Relaxed surfaces of Na3GaO4 (P-1)

Miller indices refer to the conventional cell with roughly a = 6.4 Å, b = 6.2 Å, c = 6.8 Å, alpha = 66.6°, beta = 87.4°, gamma = 62.1°. A slab's termination, or an adsorbate's site, needn't be the most stable one. Unless it was free, the lattice is the bulk crystal's, which may come from another functional.

A (100) slab (4 Ga, 12 Na and 16 O atoms), relaxed in r2SCAN with the first 13 atoms held:
32
Lattice="6.2374 0 0 -2.7029 6.2338 0 0 0 25.5429" pbc="T T F"
Ga 4.075 1.514 10.865
O 2.446 2.222 10.86
Na -0.409 5.051 11.076
O 1.692 5.96 11.354
O -0.894 2.71 11.631
Na 3.363 4.108 11.861
Na 1.033 1.73 12.532
O -1.651 5.702 13.011
O 4.954 2.475 13.076
Na 4.973 0.214 13.555
Na -0.06 4.069 14.226
O -2.041 5.467 14.456
O 1.611 2.217 14.733
O 1.709 3.889 7.488
O 1.768 2.534 7.663
Na 2.302 0.225 8.311
Na 3.822 3.213 8.37
O 1.153 4.632 8.827
O 4.804 1.275 9.142
O -2.037 5.183 9.508
Na 0.608 2.47 9.59
Ga 2.507 5.73 9.576
Na 3.718 3.062 14.928
Ga 1.941 0.461 15.204
O 0.86 5.954 15.226
Na 2.783 5.648 16.449
O -0.858 3.015 16.503
Ga 0.882 2.498 16.566
O 1.26 0.666 16.965
Na -0.023 5.011 17.324
O 1.946 3.733 17.372
Na 3.678 2.493 17.806

A (111) slab (6 Ga, 18 Na and 24 O atoms), relaxed in r2SCAN:
48
Lattice="6.5403 0 0 0.8218 7.1188 0 0 0 28.2922" pbc="T T F"
Na 0.692 0.365 7.375
O 6.243 6.319 7.483
Na 0.731 4.457 8.193
O 0.572 2.229 8.68
O 3.15 6.53 8.652
Ga 5.043 6.415 8.755
Na 4.89 2.626 9.009
O 1.995 2.544 9.106
O 5.187 4.792 9.807
Ga 2.341 0.836 9.872
O 4.223 0.757 10.036
O 6.569 4.869 10.423
Na 2.492 5.135 10.429
Na 0.79 2.828 11.136
O 1.459 0.55 11.414
Na 6.646 6.946 11.422
O 2.873 3.703 12.123
Na 4.953 4.583 12.114
Na 3.53 1.519 12.436
O 5.001 6.599 13.266
O 6.603 3.68 13.454
Na 2.614 6.828 13.511
Ga 1.965 3.623 13.65
O 6.396 6.834 13.812
O 2.159 1.922 14.48
Ga 6.59 5.133 14.642
Na 5.94 1.928 14.781
O 1.952 5.076 14.839
O 3.553 2.157 15.026
Na 4.203 0.118 15.857
Na 3.601 4.173 16.178
O 5.682 5.053 16.17
O 6.274 1.088 16.878
Na 1.909 1.81 16.87
Na 1.225 5.928 17.156
Na 6.062 3.621 17.864
O 1.986 3.887 17.87
O 3.509 0.88 18.256
Ga 5.392 0.801 18.42
O 3.367 3.964 18.485
O 6.56 6.212 19.187
Na 3.665 6.13 19.283
Ga 3.512 2.341 19.538
O 5.405 2.226 19.641
O 1.442 6.527 19.612
Na 1.283 4.299 20.099
O 2.312 2.437 20.809
Na 0.501 1.272 20.918

A (100) slab (4 Ga, 12 Na and 16 O atoms), relaxed in r2SCAN:
32
Lattice="6.2374 0 0 -2.7029 6.2338 0 0 0 26.0872" pbc="T T F"
O 1.276 3.793 7.861
Na -0.52 5.145 7.861
Na 3.276 3.027 8.701
O 4.819 1.293 9.174
O 1.135 4.547 9.168
O -2.095 5.054 9.41
Na 0.588 2.362 9.546
Ga 2.515 5.754 9.588
Ga 4.105 1.509 10.934
O 2.459 2.181 10.872
Na -0.375 5.126 10.991
O 1.828 5.981 11.388
O -0.898 2.78 11.663
Na 3.345 4.121 11.904
Na 1.012 1.721 12.506
O -1.569 5.701 13.01
O 4.872 2.476 13.077
Na 4.994 0.223 13.581
Na -0.042 4.056 14.184
O -2.037 5.397 14.424
O 1.475 2.196 14.699
Na 3.678 3.051 15.096
Ga 1.901 0.434 15.153
O 0.844 5.996 15.215
Ga 0.788 2.423 16.499
Na 2.715 5.816 16.542
O -0.84 3.124 16.677
O 1.186 0.651 16.914
O 2.168 3.631 16.919
Na 0.027 5.15 17.387
Na 3.823 3.033 18.226
O 2.027 4.385 18.226

A (001) slab (4 Ga, 12 Na and 16 O atoms), relaxed in r2SCAN:
32
Lattice="6.2374 0 0 3.0029 5.6845 0 0 0 26.661" pbc="T T F"
Na 2.981 1.43 7.956
O 5.458 4.9 8.643
O 2.426 3.524 8.665
O 1.335 0.221 8.977
Na 6.892 2.387 9.136
Ga 4.044 3.811 9.344
O 4.73 1.972 9.393
Na 7.745 5.38 9.409
Na 2.002 0.363 11.134
Ga 5.01 2.157 11.236
O 4.265 3.884 11.269
O 7.255 5.426 11.746
O 6.711 1.996 11.765
Na 2.198 3.399 12.034
O 3.849 1.096 12.291
Na 6.031 4.046 13.196
Na 5.913 0.573 13.465
O 8.094 3.522 14.37
Na 3.508 1.22 14.627
O 5.232 2.623 14.896
O 7.691 4.878 14.915
O 1.441 0.735 15.392
Ga 6.933 2.462 15.425
Na 3.704 4.256 15.527
Ga 1.662 0.808 17.317
O 7.213 2.647 17.268
Na 7.201 4.924 17.252
Na 5.051 2.231 17.525
O 4.37 4.398 17.684
O 3.28 1.094 17.996
O 3.251 5.403 18.018
Na 2.725 3.189 18.705

A (101) slab (6 Ga, 18 Na and 24 O atoms), relaxed in r2SCAN:
48
Lattice="6.2374 0 0 0.3 9.1263 0 0 0 25.8356" pbc="T T F"
O 1.884 6.805 7.797
Na 6.111 5.235 7.894
Na 4.052 7.886 7.852
O 1.486 3.695 8.12
Na 0.649 1.667 8.299
O 5.918 8.873 8.599
O 2.328 0.261 8.917
Ga 1.223 8.085 8.982
Ga 2.475 5.762 9.217
O 4.226 5.394 9.305
O 1.275 4.324 9.491
Na 3.314 3.137 9.759
O 2.098 1.163 10.103
Na 4.277 0.316 10.248
O 1.666 6.997 10.488
Na 5.828 6.033 10.818
Na 0.829 2.806 11.246
O 4.912 2.047 11.589
Na 2.258 8.8 11.848
O 4.647 7.855 11.889
Na 3.3 6.002 12.096
O 2.449 3.881 12.351
Ga 4.069 3.286 12.748
O 5.323 4.72 12.708
Ga 5.172 0.919 13.088
O 4.217 8.61 13.128
O 0.554 0.324 13.484
Na 6.24 7.328 13.74
O 4.893 5.476 13.947
Na 1.045 4.531 13.988
O 4.329 2.157 14.247
Na 2.174 1.398 14.59
Na 3.713 7.298 15.017
O 1.637 6.334 15.348
Na 4.964 3.889 15.587
O 0.905 3.041 15.732
Na 5.927 1.067 16.077
O 2.028 9.007 16.345
O 5.315 7.936 16.531
Ga 0.828 7.569 16.619
O 0.675 3.943 16.918
Ga 2.08 5.245 16.853
O 3.622 4.458 17.236
Na 2.354 2.537 17.537
O 1.517 0.51 17.715
Na 3.429 8.096 17.942
Na 5.489 5.445 17.983
O 1.418 6.525 18.038
